Relaxed structures from a DFT study of interstitial Na at the Si core of the basal 90° Shockley partial in SiC (P63mc)

They can include metastable forms and reference structures, such as a clean host or a free molecule. Learned potentials proposed many of the starting structures, and made any amorphous part.

The defect in the dipole's cell (C448NaSi448, charge +1), relaxed in r2SCAN:
897
Lattice="19.5527 -20.1928 -1.5565 17.7566 20.1928 1.5522 0 0 12.3107" pbc="T T T"
Si 8.973 -2.386 -0.185
C 8.889 -5.503 -0.063
C 17.588 -17.964 -0.014
Si 19.379 -17.341 -0.009
C 19.459 -15.448 -0.01
Si 15.946 -14.791 -0.011
Si 21.247 -14.824 -0.012
C 15.972 -12.903 -0.011
C 21.285 -12.921 -0.013
Si 14.208 -12.271 -0.012
Si 19.514 -12.288 -0.012
Si 24.854 -12.313 -0.02
C 14.205 -10.4 -0.013
C 19.52 -10.396 -0.012
C 24.866 -10.4 -0.014
Si 12.429 -9.788 -0.014
Si 17.742 -9.765 -0.011
Si 23.084 -9.759 -0.012
Si 28.435 -9.768 -0.017
C 12.41 -7.916 -0.019
C 17.718 -7.873 -0.011
C 23.075 -7.847 -0.009
C 28.446 -7.838 -0.011
Si 8.883 -7.352 -0.035
Si 14.169 -7.282 -0.012
Si 19.486 -7.243 -0.01
Si 24.858 -7.208 -0.009
Si 30.242 -7.218 -0.021
C 14.127 -5.406 -0.009
C 19.431 -5.352 -0.009
C 24.83 -5.291 -0.004
C 30.272 -5.301 -0.028
Si 10.643 -4.886 -0.02
Si 5.41 -4.811 -0.022
Si 15.87 -4.748 -0.007
Si 21.193 -4.711 -0.011
Si 32.095 -4.697 -0.015
Si 26.623 -4.639 0.028
C 10.651 -3.056 -0.01
C 5.493 -2.926 -0.019
C 15.768 -2.857 -0.001
C 21.069 -2.813 -0.018
C 32.187 -2.789 -0.023
Si 13.983 -2.254 0.002
Si 3.794 -2.238 0.01
Si 19.248 -2.197 -0.01
Si 24.632 -2.118 0.011
Si 30.415 -2.112 -0.044
C 13.779 -0.366 0.026
C 19.038 -0.312 -0.008
C 36.021 -0.304 -0.007
C 26.581 -2.697 0.087
C 4.059 -0.345 0.071
Si 5.935 0.243 0.122
Si 11.986 0.229 0.07
Si 27.175 0.546 0.371
Si 9.404 0.204 1.201
Si 24.934 0.626 1.327
C 8.072 -3.028 1.362
C 8.966 2.095 1.412
C 20.237 -17.979 1.533
C 22.123 -15.466 1.529
C 16.812 -15.43 1.527
Si 23.922 -14.852 1.521
Si 18.59 -14.807 1.527
C 13.329 -12.877 1.528
C 18.625 -12.911 1.527
C 23.955 -12.94 1.521
Si 16.859 -12.279 1.526
Si 22.18 -12.297 1.525
C 11.549 -10.408 1.526
C 16.86 -10.397 1.526
C 22.19 -10.396 1.526
C 27.541 -10.411 1.522
Si 9.772 -9.804 1.524
Si 15.084 -9.775 1.527
Si 20.407 -9.765 1.528
Si 25.761 -9.76 1.525
C 9.764 -7.942 1.511
C 15.061 -7.893 1.525
C 20.388 -7.865 1.529
C 25.764 -7.835 1.53
Si 11.528 -7.324 1.526
Si 16.821 -7.257 1.528
Si 22.162 -7.234 1.529
Si 27.555 -7.203 1.533
C 6.257 -5.455 1.515
C 11.507 -5.464 1.529
C 16.768 -5.371 1.531
C 22.11 -5.338 1.53
C 27.568 -5.279 1.545
Si 8.03 -4.876 1.457
Si 13.239 -4.787 1.529
Si 18.52 -4.727 1.531
Si 23.881 -4.699 1.527
Si 29.413 -4.691 1.53
C 2.893 -2.871 1.541
C 13.165 -2.896 1.541
C 18.404 -2.833 1.532
C 23.738 -2.8 1.517
C 29.528 -2.794 1.523
Si 6.374 -2.358 1.526
Si 11.393 -2.31 1.525
Si 16.6 -2.216 1.54
Si 21.9 -2.174 1.524
Si 27.774 -2.202 1.547
Si 33.135 -2.175 1.526
C 21.663 -0.29 1.521
C 33.376 -0.281 1.499
Si 19.865 0.331 1.534
Si 35.177 0.337 1.524
Si 29.969 0.402 1.514
C 14.376 2.178 1.549
C 19.712 2.223 1.539
C 24.888 2.439 1.542
Si 5.185 2.796 1.544
Si 10.75 2.757 1.514
Si 16.145 2.823 1.544
Si 21.451 2.874 1.536
Si 31.874 2.9 1.543
C 5.25 4.697 1.535
C 10.687 4.659 1.53
C 16.064 4.713 1.541
C 21.39 4.755 1.543
C 31.927 4.784 1.544
Si 7.057 5.306 1.508
Si 12.467 5.315 1.538
Si 17.832 5.358 1.541
Si 23.138 5.415 1.549
Si 28.428 5.466 1.549
C 7.078 7.229 1.526
C 12.444 7.226 1.54
C 17.796 7.252 1.542
C 23.115 7.289 1.547
C 28.425 7.326 1.543
Si 10.655 7.851 1.537
Si 16.011 7.87 1.542
Si 21.338 7.892 1.543
Si 26.65 7.921 1.548
C 10.66 9.77 1.541
C 16.007 9.764 1.543
C 21.328 9.768 1.542
C 26.643 9.779 1.538
Si 14.231 10.4 1.543
Si 19.557 10.398 1.543
Si 24.867 10.386 1.54
C 14.254 12.307 1.546
C 19.573 12.288 1.544
C 24.866 12.252 1.535
Si 16.044 12.928 1.546
Si 21.348 12.9 1.542
C 16.101 14.823 1.548
C 21.391 14.781 1.543
Si 17.898 15.449 1.549
C 11.152 -0.421 1.591
C 1.351 -0.317 1.551
C 16.382 -0.331 1.557
Si 3.158 0.303 1.568
Si 14.561 0.285 1.582
C 3.357 2.194 1.551
C 30.097 2.295 1.559
Si 26.665 3.001 1.604
C 26.664 4.85 1.577
C 18.012 17.346 1.555
Si 16.267 17.994 1.551
C 28.224 -0.238 1.728
C 6.747 -0.522 1.758
C 8.277 -0.527 2.471
Na 26.343 -0.665 2.648
Si 8.808 -2.357 2.905
Si 8.882 -7.338 3.045
C 8.878 -5.479 3.02
Si 10.617 -4.831 3.049
C 24.303 -0.225 3.003
C 30.846 -0.248 3.017
Si 7.942 2.718 2.971
C 7.955 4.641 3.025
C 17.583 -17.963 3.067
Si 19.375 -17.34 3.07
C 19.456 -15.447 3.067
Si 15.959 -14.775 3.068
Si 21.245 -14.823 3.066
C 15.98 -12.893 3.067
C 21.284 -12.921 3.064
Si 14.212 -12.273 3.069
Si 19.513 -12.288 3.066
Si 24.856 -12.315 3.058
C 14.207 -10.402 3.067
C 19.519 -10.397 3.067
C 24.867 -10.401 3.064
Si 12.432 -9.793 3.065
Si 17.741 -9.767 3.067
Si 23.083 -9.762 3.066
Si 28.435 -9.768 3.064
C 12.417 -7.926 3.059
C 17.717 -7.875 3.068
C 23.073 -7.85 3.068
C 28.446 -7.837 3.075
Si 14.171 -7.283 3.063
Si 19.484 -7.245 3.068
Si 24.855 -7.212 3.069
Si 30.241 -7.219 3.077
C 14.13 -5.406 3.064
C 19.429 -5.354 3.07
C 24.825 -5.296 3.071
C 30.274 -5.301 3.088
Si 5.411 -4.817 3.064
Si 15.869 -4.746 3.07
Si 21.19 -4.715 3.07
Si 26.628 -4.661 3.082
Si 32.101 -4.703 3.076
C 5.498 -2.94 3.072
C 10.574 -2.937 3.055
C 15.765 -2.853 3.077
C 21.066 -2.818 3.07
C 26.593 -2.757 3.083
C 32.201 -2.806 3.081
Si 3.789 -2.247 3.08
Si 13.974 -2.247 3.085
Si 19.245 -2.199 3.073
Si 24.54 -2.199 3.066
Si 30.444 -2.115 3.077
C 13.693 -0.366 3.139
C 3.976 -0.35 3.11
C 19.031 -0.314 3.072
C 36.01 -0.302 3.076
Si 5.768 0.24 3.146
Si 0.513 0.322 3.094
Si 17.232 0.313 3.085
Si 22.488 0.369 3.055
Si 32.592 0.363 3.051
C 6.07 2.131 3.067
C 11.659 2.12 3.085
C 17.062 2.205 3.081
C 22.335 2.255 3.081
C 32.723 2.258 3.078
Si 2.493 2.831 3.093
Si 13.448 2.783 3.089
Si 18.813 2.847 3.078
Si 34.499 2.874 3.077
Si 24.046 2.951 3.104
Si 29.304 3.024 3.093
C 13.375 4.681 3.079
C 18.736 4.732 3.08
C 24.022 4.813 3.102
C 29.308 4.865 3.084
Si 9.758 5.278 3.064
Si 15.153 5.336 3.081
Si 20.493 5.379 3.082
Si 31.081 5.447 3.083
Si 25.778 5.453 3.109
C 9.758 7.207 3.074
C 15.121 7.239 3.081
C 20.461 7.265 3.082
C 25.768 7.315 3.091
Si 7.979 7.859 3.069
Si 13.333 7.859 3.081
Si 18.68 7.881 3.081
Si 23.991 7.91 3.086
Si 29.312 7.923 3.083
C 13.333 9.765 3.082
C 18.672 9.766 3.081
C 23.983 9.773 3.08
Si 11.555 10.413 3.081
Si 16.899 10.399 3.082
Si 22.21 10.394 3.08
C 11.572 12.338 3.084
C 16.921 12.297 3.084
C 22.217 12.272 3.08
Si 13.372 12.946 3.084
Si 18.702 12.919 3.084
Si 23.99 12.87 3.073
C 13.419 14.848 3.085
C 18.757 14.808 3.086
Si 20.543 15.428 3.084
Si 15.231 15.465 3.087
C 15.34 17.364 3.088
Si 18.918 17.979 3.095
Si 11.815 0.22 3.186
C 27.547 2.396 3.156
Si 28.032 0.649 3.536
Si 8.339 0.213 4.293
C 8.058 -3.007 4.495
Si 30.066 0.557 4.505
C 8.796 2.081 4.502
C 20.236 -17.978 4.608
C 22.122 -15.464 4.604
C 16.81 -15.433 4.607
Si 23.922 -14.85 4.597
Si 18.589 -14.808 4.608
C 13.323 -12.887 4.607
C 18.625 -12.912 4.606
C 23.954 -12.939 4.597
Si 16.859 -12.279 4.608
Si 22.179 -12.297 4.603
C 11.55 -10.409 4.603
C 16.86 -10.397 4.607
C 22.19 -10.396 4.605
C 27.54 -10.413 4.6
Si 9.773 -9.806 4.599
Si 15.084 -9.773 4.606
Si 20.407 -9.764 4.606
Si 25.761 -9.76 4.603
C 9.765 -7.944 4.584
C 15.06 -7.89 4.604
C 20.389 -7.864 4.607
C 25.761 -7.834 4.608
Si 11.527 -7.321 4.589
Si 16.821 -7.257 4.607
Si 22.163 -7.233 4.608
Si 27.549 -7.193 4.617
C 6.258 -5.462 4.597
C 11.506 -5.458 4.582
C 16.767 -5.372 4.609
C 22.115 -5.334 4.609
C 27.541 -5.26 4.631
Si 8.021 -4.867 4.556
Si 13.245 -4.798 4.603
Si 18.519 -4.728 4.61
Si 23.889 -4.696 4.617
Si 29.349 -4.62 4.61
C 2.896 -2.865 4.621
C 13.179 -2.918 4.612
C 18.402 -2.834 4.613
C 23.765 -2.791 4.63
C 29.353 -2.636 4.606
Si 11.412 -2.364 4.625
Si 6.378 -2.299 4.608
Si 16.601 -2.217 4.617
Si 21.908 -2.175 4.614
Si 33.145 -2.176 4.612
C 1.366 -0.317 4.641
C 16.396 -0.331 4.623
C 21.66 -0.294 4.589
C 33.375 -0.282 4.611
Si 14.586 0.287 4.64
Si 19.864 0.33 4.607
Si 35.174 0.339 4.619
Si 25.07 0.42 4.623
C 3.371 2.189 4.635
C 14.392 2.18 4.622
C 19.708 2.222 4.617
C 24.951 2.302 4.628
C 30.167 2.41 4.628
Si 10.68 2.684 4.598
Si 5.205 2.782 4.628
Si 16.153 2.826 4.62
Si 21.446 2.873 4.619
Si 31.917 2.951 4.621
C 10.654 4.619 4.609
C 5.258 4.687 4.615
C 16.068 4.715 4.619
C 21.387 4.756 4.621
C 31.95 4.818 4.62
Si 7.065 5.293 4.587
Si 12.45 5.295 4.615
Si 17.835 5.359 4.619
Si 23.132 5.426 4.629
Si 28.427 5.455 4.634
C 7.081 7.221 4.604
C 12.436 7.215 4.617
C 17.798 7.253 4.62
C 23.111 7.296 4.625
C 28.426 7.319 4.624
Si 10.653 7.851 4.614
Si 16.012 7.871 4.619
Si 21.335 7.895 4.622
Si 26.65 7.919 4.627
C 10.659 9.77 4.619
C 16.008 9.765 4.62
C 21.326 9.77 4.62
C 26.643 9.777 4.616
Si 14.231 10.402 4.62
Si 19.556 10.398 4.621
Si 24.868 10.388 4.617
C 14.254 12.31 4.623
C 19.572 12.287 4.622
C 24.867 12.256 4.612
Si 16.044 12.929 4.623
Si 21.347 12.899 4.62
C 16.101 14.824 4.625
C 21.39 14.779 4.621
Si 17.898 15.451 4.626
C 18.011 17.349 4.632
Si 16.264 17.994 4.63
Si 27.411 -2.097 4.69
C 6.595 -0.402 4.687
Si 3.185 0.298 4.667
Si 26.669 2.986 4.682
C 26.661 4.84 4.65
C 11.021 -0.534 4.835
C 26.916 -0.215 4.785
C 9.481 -0.555 5.512
Si 8.973 -2.386 5.97
C 17.587 -17.964 6.144
Si 19.378 -17.341 6.148
C 19.459 -15.449 6.146
Si 15.943 -14.793 6.145
Si 21.247 -14.824 6.145
C 15.971 -12.904 6.144
C 21.285 -12.921 6.143
Si 14.207 -12.273 6.145
Si 19.514 -12.288 6.144
Si 24.854 -12.313 6.136
C 14.204 -10.401 6.143
C 19.52 -10.396 6.145
C 24.866 -10.4 6.142
Si 12.429 -9.789 6.142
Si 17.742 -9.766 6.145
Si 23.083 -9.76 6.144
Si 28.435 -9.768 6.141
C 12.41 -7.916 6.136
C 17.718 -7.873 6.145
C 23.075 -7.847 6.146
C 28.446 -7.838 6.149
Si 8.883 -7.351 6.12
Si 14.169 -7.282 6.143
Si 19.486 -7.244 6.146
Si 24.858 -7.208 6.149
Si 30.239 -7.213 6.14
C 8.889 -5.503 6.092
C 14.127 -5.406 6.146
C 19.43 -5.353 6.148
C 30.267 -5.292 6.136
Si 10.643 -4.886 6.136
Si 5.411 -4.811 6.134
Si 15.869 -4.749 6.149
Si 21.191 -4.712 6.149
Si 32.091 -4.694 6.145
C 10.651 -3.056 6.146
C 5.493 -2.926 6.136
C 32.174 -2.786 6.14
Si 30.392 -2.113 6.132
C 24.219 -0.264 6.108
C 30.671 -0.219 6.098
Si 22.468 0.354 6.131
Si 32.526 0.373 6.135
C 11.685 2.121 6.141
C 22.339 2.249 6.149
Si 7.953 2.722 6.09
C 7.958 4.645 6.125
Si 9.759 5.281 6.144
Si 7.979 7.859 6.146
C 24.828 -5.291 6.155
Si 26.62 -4.63 6.188
C 15.768 -2.857 6.156
C 21.067 -2.815 6.152
C 26.563 -2.686 6.248
Si 13.982 -2.254 6.158
Si 3.794 -2.238 6.166
Si 19.247 -2.198 6.154
Si 24.635 -2.121 6.174
C 13.778 -0.366 6.182
C 4.059 -0.345 6.226
C 19.038 -0.313 6.156
C 36.02 -0.303 6.152
Si 11.985 0.229 6.225
Si 0.508 0.323 6.168
Si 17.225 0.312 6.167
C 6.101 2.14 6.183
C 17.059 2.205 6.162
C 32.711 2.259 6.16
C 27.518 2.354 6.227
Si 2.49 2.834 6.167
Si 13.46 2.795 6.152
Si 18.813 2.844 6.159
Si 24.055 2.946 6.158
Si 34.494 2.871 6.161
Si 29.276 2.954 6.18
C 13.379 4.688 6.155
C 18.735 4.731 6.159
C 24.024 4.809 6.159
C 29.295 4.823 6.169
Si 15.156 5.339 6.156
Si 20.493 5.378 6.161
Si 25.779 5.449 6.183
Si 31.068 5.43 6.161
C 9.759 7.209 6.152
C 15.123 7.24 6.157
C 20.46 7.265 6.16
C 25.768 7.313 6.168
Si 13.334 7.858 6.155
Si 18.68 7.88 6.159
Si 23.991 7.909 6.163
Si 29.311 7.924 6.161
C 13.335 9.763 6.158
C 18.672 9.766 6.159
C 23.983 9.773 6.157
Si 11.558 10.409 6.159
Si 16.898 10.399 6.16
Si 22.21 10.393 6.158
C 11.579 12.327 6.165
C 16.92 12.297 6.162
C 22.217 12.271 6.157
Si 13.374 12.944 6.165
Si 18.702 12.919 6.161
Si 23.991 12.867 6.152
C 13.425 14.845 6.169
C 18.757 14.809 6.164
Si 20.543 15.431 6.163
Si 15.234 15.464 6.167
C 15.346 17.363 6.17
Si 18.92 17.98 6.175
Si 5.935 0.243 6.278
Si 27.168 0.54 6.532
Si 9.403 0.204 7.356
C 8.072 -3.028 7.518
Si 8.03 -4.876 7.612
Si 25.071 0.537 7.559
C 8.966 2.095 7.568
C 20.238 -17.98 7.689
C 22.123 -15.466 7.685
C 16.809 -15.432 7.683
Si 23.922 -14.852 7.677
Si 18.588 -14.808 7.683
C 13.326 -12.882 7.684
C 18.624 -12.912 7.683
C 23.955 -12.94 7.677
Si 16.858 -12.281 7.682
Si 22.18 -12.297 7.681
C 11.549 -10.41 7.682
C 16.859 -10.398 7.682
C 22.191 -10.395 7.683
C 27.54 -10.411 7.678
Si 9.772 -9.805 7.679
Si 15.084 -9.776 7.683
Si 20.408 -9.763 7.684
Si 25.761 -9.759 7.681
C 9.764 -7.942 7.666
C 15.061 -7.893 7.681
C 20.39 -7.862 7.685
C 25.764 -7.834 7.686
Si 11.528 -7.324 7.681
Si 16.821 -7.257 7.684
Si 22.165 -7.229 7.685
Si 27.552 -7.194 7.69
C 6.258 -5.455 7.67
C 11.507 -5.464 7.684
C 16.768 -5.372 7.687
C 22.116 -5.332 7.687
C 27.559 -5.27 7.703
Si 13.238 -4.787 7.684
Si 18.52 -4.728 7.688
Si 23.888 -4.681 7.691
Si 29.39 -4.66 7.688
C 2.894 -2.871 7.696
C 13.164 -2.896 7.696
C 18.402 -2.835 7.691
C 23.771 -2.783 7.694
C 29.46 -2.759 7.688
Si 6.374 -2.358 7.681
Si 11.393 -2.31 7.68
Si 16.599 -2.217 7.697
Si 21.927 -2.176 7.689
Si 33.13 -2.175 7.684
C 11.152 -0.421 7.747
C 1.352 -0.317 7.706
C 16.38 -0.331 7.713
C 21.68 -0.293 7.685
C 33.375 -0.282 7.663
Si 3.158 0.303 7.723
Si 14.56 0.285 7.738
Si 19.877 0.33 7.695
Si 35.176 0.337 7.683
Si 29.935 0.399 7.686
C 3.357 2.194 7.706
C 14.376 2.178 7.705
C 19.718 2.222 7.695
C 30.087 2.29 7.716
C 24.909 2.388 7.703
Si 5.185 2.796 7.699
Si 10.75 2.757 7.67
Si 16.145 2.823 7.7
Si 21.459 2.87 7.694
Si 31.866 2.897 7.702
C 5.25 4.697 7.691
C 10.687 4.659 7.685
C 16.063 4.713 7.697
C 21.391 4.752 7.699
C 26.664 4.848 7.729
C 31.923 4.781 7.699
Si 7.057 5.306 7.663
Si 12.467 5.315 7.694
Si 17.832 5.358 7.697
Si 23.141 5.411 7.706
Si 28.427 5.462 7.705
C 7.078 7.229 7.682
C 12.443 7.226 7.695
C 17.796 7.252 7.697
C 23.116 7.286 7.702
C 28.425 7.324 7.699
Si 10.655 7.851 7.693
Si 16.011 7.87 7.697
Si 21.338 7.892 7.699
Si 26.65 7.92 7.704
C 10.659 9.769 7.697
C 16.007 9.765 7.698
C 21.328 9.767 7.697
C 26.643 9.778 7.694
Si 14.231 10.4 7.699
Si 19.557 10.398 7.698
Si 24.867 10.387 7.695
C 14.255 12.307 7.702
C 19.573 12.288 7.699
C 24.866 12.252 7.69
Si 16.044 12.928 7.702
Si 21.348 12.9 7.697
C 16.101 14.823 7.705
C 21.392 14.781 7.698
Si 17.898 15.449 7.705
C 18.012 17.346 7.711
Si 16.267 17.994 7.708
Si 27.667 -2.094 7.766
Si 26.663 2.996 7.759
C 6.747 -0.522 7.913
C 28.159 -0.238 7.893
C 8.277 -0.527 8.627
Si 8.808 -2.357 9.061
C 24.402 -0.237 9.149
Si 7.942 2.718 9.127
C 17.582 -17.964 9.221
Si 19.374 -17.34 9.225
C 19.456 -15.448 9.222
Si 15.953 -14.781 9.223
Si 21.245 -14.823 9.221
C 15.977 -12.897 9.223
C 21.283 -12.92 9.22
Si 14.209 -12.275 9.224
Si 19.512 -12.288 9.222
Si 24.856 -12.314 9.213
C 14.206 -10.404 9.222
C 19.52 -10.396 9.222
C 24.867 -10.4 9.219
Si 12.432 -9.793 9.22
Si 17.741 -9.767 9.222
Si 23.085 -9.759 9.221
Si 28.435 -9.765 9.219
C 12.417 -7.926 9.215
C 17.718 -7.874 9.223
C 23.076 -7.846 9.223
C 28.445 -7.834 9.229
Si 8.882 -7.338 9.2
Si 14.171 -7.283 9.218
Si 19.486 -7.243 9.224
Si 24.859 -7.204 9.224
Si 30.239 -7.211 9.23
C 8.878 -5.479 9.175
C 14.13 -5.407 9.219
C 19.431 -5.353 9.226
C 24.832 -5.29 9.225
C 30.267 -5.291 9.238
Si 5.411 -4.817 9.22
Si 10.617 -4.831 9.204
Si 15.869 -4.747 9.226
Si 21.194 -4.711 9.225
Si 32.096 -4.7 9.229
Si 26.624 -4.625 9.231
C 5.499 -2.94 9.228
C 10.574 -2.937 9.211
C 15.763 -2.854 9.232
C 21.073 -2.818 9.225
C 32.191 -2.803 9.233
C 26.573 -2.688 9.233
Si 3.789 -2.248 9.235
Si 13.973 -2.247 9.24
Si 19.251 -2.2 9.228
Si 24.68 -2.12 9.199
Si 30.424 -2.113 9.224
C 19.031 -0.316 9.224
C 36.013 -0.302 9.231
C 30.826 -0.248 9.173
Si 0.514 0.321 9.249
Si 17.232 0.312 9.239
Si 22.539 0.363 9.2
Si 32.574 0.362 9.209
C 6.07 2.131 9.222
C 11.659 2.12 9.241
C 17.063 2.205 9.235
C 22.348 2.249 9.234
C 32.715 2.256 9.234
Si 2.493 2.831 9.248
Si 13.447 2.783 9.244
Si 18.814 2.847 9.231
Si 34.493 2.872 9.233
C 7.955 4.641 9.181
C 13.374 4.681 9.235
C 18.736 4.732 9.234
C 29.3 4.851 9.239
Si 9.758 5.277 9.22
Si 15.153 5.336 9.236
Si 20.493 5.378 9.235
Si 31.073 5.438 9.238
C 9.758 7.207 9.23
C 15.121 7.239 9.236
C 20.46 7.265 9.236
C 25.768 7.313 9.246
Si 7.978 7.859 9.225
Si 13.332 7.859 9.236
Si 18.68 7.881 9.236
Si 23.992 7.91 9.24
Si 29.311 7.921 9.238
C 13.333 9.766 9.238
C 18.672 9.766 9.236
C 23.983 9.773 9.234
Si 11.555 10.415 9.236
Si 16.899 10.399 9.237
Si 22.211 10.394 9.235
C 11.572 12.341 9.24
C 16.921 12.297 9.239
C 22.217 12.272 9.235
Si 13.371 12.948 9.239
Si 18.702 12.918 9.239
Si 23.991 12.87 9.228
C 13.418 14.849 9.241
C 18.758 14.808 9.241
Si 20.543 15.428 9.239
Si 15.23 15.465 9.242
C 15.337 17.364 9.244
Si 18.919 17.979 9.25
C 13.692 -0.366 9.294
C 3.976 -0.35 9.265
Si 5.769 0.24 9.301
Si 11.815 0.22 9.342
C 27.527 2.376 9.307
Si 24.063 2.936 9.252
Si 29.28 3.002 9.251
C 24.027 4.805 9.254
Si 25.78 5.45 9.262
Si 27.878 0.565 9.605
Si 8.339 0.213 10.448
Si 29.98 0.539 10.632
C 9.765 -7.944 10.739
Si 11.527 -7.322 10.744
C 11.505 -5.458 10.737
Si 8.021 -4.867 10.711
C 8.058 -3.007 10.651
C 21.669 -0.294 10.723
Si 25.109 0.395 10.738
C 8.796 2.081 10.658
Si 7.065 5.293 10.743
C 20.236 -17.978 10.762
C 22.122 -15.464 10.758
C 16.809 -15.433 10.761
Si 23.922 -14.85 10.752
Si 18.589 -14.809 10.762
C 13.323 -12.888 10.763
C 18.624 -12.913 10.761
C 23.954 -12.939 10.752
Si 16.859 -12.28 10.762
Si 22.18 -12.297 10.757
C 11.549 -10.409 10.759
C 16.859 -10.397 10.762
C 22.191 -10.395 10.76
C 27.54 -10.412 10.754
Si 9.773 -9.806 10.754
Si 15.084 -9.773 10.76
Si 20.409 -9.762 10.761
Si 25.761 -9.759 10.758
C 15.06 -7.89 10.759
C 20.392 -7.86 10.762
C 25.762 -7.832 10.763
Si 16.821 -7.256 10.761
Si 22.168 -7.226 10.762
Si 27.548 -7.187 10.767
C 6.258 -5.462 10.752
C 16.767 -5.371 10.764
C 22.124 -5.325 10.764
C 27.539 -5.249 10.779
Si 13.245 -4.798 10.758
Si 18.519 -4.728 10.764
Si 23.901 -4.673 10.761
Si 29.346 -4.612 10.763
C 2.896 -2.865 10.776
C 13.178 -2.918 10.768
C 18.401 -2.835 10.765
C 23.808 -2.766 10.756
C 29.347 -2.631 10.762
Si 11.412 -2.364 10.781
Si 6.378 -2.299 10.764
Si 16.601 -2.217 10.77
Si 21.936 -2.173 10.755
Si 33.146 -2.176 10.76
Si 27.387 -2.065 10.821
C 6.595 -0.403 10.843
C 1.367 -0.317 10.796
C 16.395 -0.331 10.777
C 33.376 -0.283 10.759
Si 3.186 0.298 10.822
Si 14.586 0.287 10.794
Si 19.869 0.33 10.75
Si 35.173 0.338 10.771
C 3.372 2.189 10.79
C 14.392 2.181 10.777
C 19.71 2.222 10.769
C 24.952 2.292 10.786
C 30.143 2.389 10.78
Si 10.68 2.684 10.753
Si 5.205 2.782 10.783
Si 16.153 2.826 10.774
Si 21.449 2.872 10.766
Si 31.897 2.938 10.774
Si 26.666 2.98 10.83
C 10.654 4.619 10.765
C 5.258 4.687 10.771
C 16.068 4.715 10.774
C 21.388 4.755 10.773
C 26.661 4.836 10.806
C 31.942 4.809 10.775
Si 12.45 5.295 10.771
Si 17.834 5.359 10.773
Si 23.132 5.429 10.775
Si 28.426 5.451 10.787
C 7.081 7.221 10.759
C 12.435 7.215 10.772
C 17.798 7.253 10.775
C 23.111 7.298 10.777
C 28.425 7.317 10.779
Si 10.652 7.852 10.769
Si 16.012 7.871 10.774
Si 21.335 7.896 10.775
Si 26.651 7.918 10.782
C 10.659 9.77 10.773
C 16.008 9.765 10.775
C 21.326 9.77 10.774
C 26.643 9.776 10.771
Si 14.231 10.402 10.775
Si 19.556 10.399 10.776
Si 24.868 10.388 10.772
C 14.255 12.31 10.777
C 19.572 12.287 10.777
C 24.867 12.256 10.767
Si 16.044 12.929 10.778
Si 21.347 12.899 10.775
C 16.101 14.824 10.78
C 21.391 14.779 10.776
Si 17.898 15.451 10.781
C 18.012 17.349 10.787
Si 16.265 17.994 10.784
C 11.021 -0.534 10.99
C 26.883 -0.232 10.96
C 9.481 -0.555 11.668
C 24.192 -0.259 12.221
C 30.672 -0.219 12.23
Si 7.953 2.722 12.245
Si 0.509 0.323 12.322
Si 17.225 0.312 12.318
Si 22.446 0.357 12.267
Si 32.521 0.372 12.276
C 6.101 2.14 12.339
C 11.685 2.121 12.296
C 17.059 2.205 12.316
C 22.334 2.253 12.303
C 32.708 2.258 12.31
Si 2.49 2.834 12.322
Si 13.46 2.795 12.307
Si 18.813 2.844 12.311
Si 34.492 2.87 12.313
Si 24.044 2.968 12.291
Si 29.273 2.951 12.333
C 7.958 4.645 12.28
C 13.379 4.688 12.31
C 18.736 4.731 12.313
C 24.02 4.823 12.307
C 29.293 4.821 12.326
Si 9.759 5.281 12.299
Si 15.156 5.339 12.311
Si 20.493 5.378 12.313
Si 31.067 5.428 12.316
Si 25.78 5.451 12.336
C 9.759 7.209 12.307
C 15.123 7.24 12.312
C 20.461 7.265 12.314
C 25.768 7.313 12.323
Si 7.978 7.859 12.301
Si 13.334 7.858 12.31
Si 18.68 7.881 12.314
Si 23.991 7.909 12.317
Si 29.311 7.923 12.315
C 13.335 9.763 12.312
C 18.672 9.766 12.315
C 23.983 9.773 12.312
Si 11.558 10.409 12.312
Si 16.899 10.399 12.315
Si 22.21 10.393 12.313
C 11.579 12.327 12.315
C 16.92 12.297 12.317
C 22.217 12.271 12.313
Si 13.374 12.944 12.317
Si 18.702 12.919 12.316
Si 23.991 12.867 12.308
C 13.425 14.844 12.32
C 18.757 14.809 12.319
Si 20.543 15.431 12.318
Si 15.234 15.464 12.32
C 15.347 17.362 12.322
Si 18.92 17.98 12.33
C 27.511 2.357 12.387
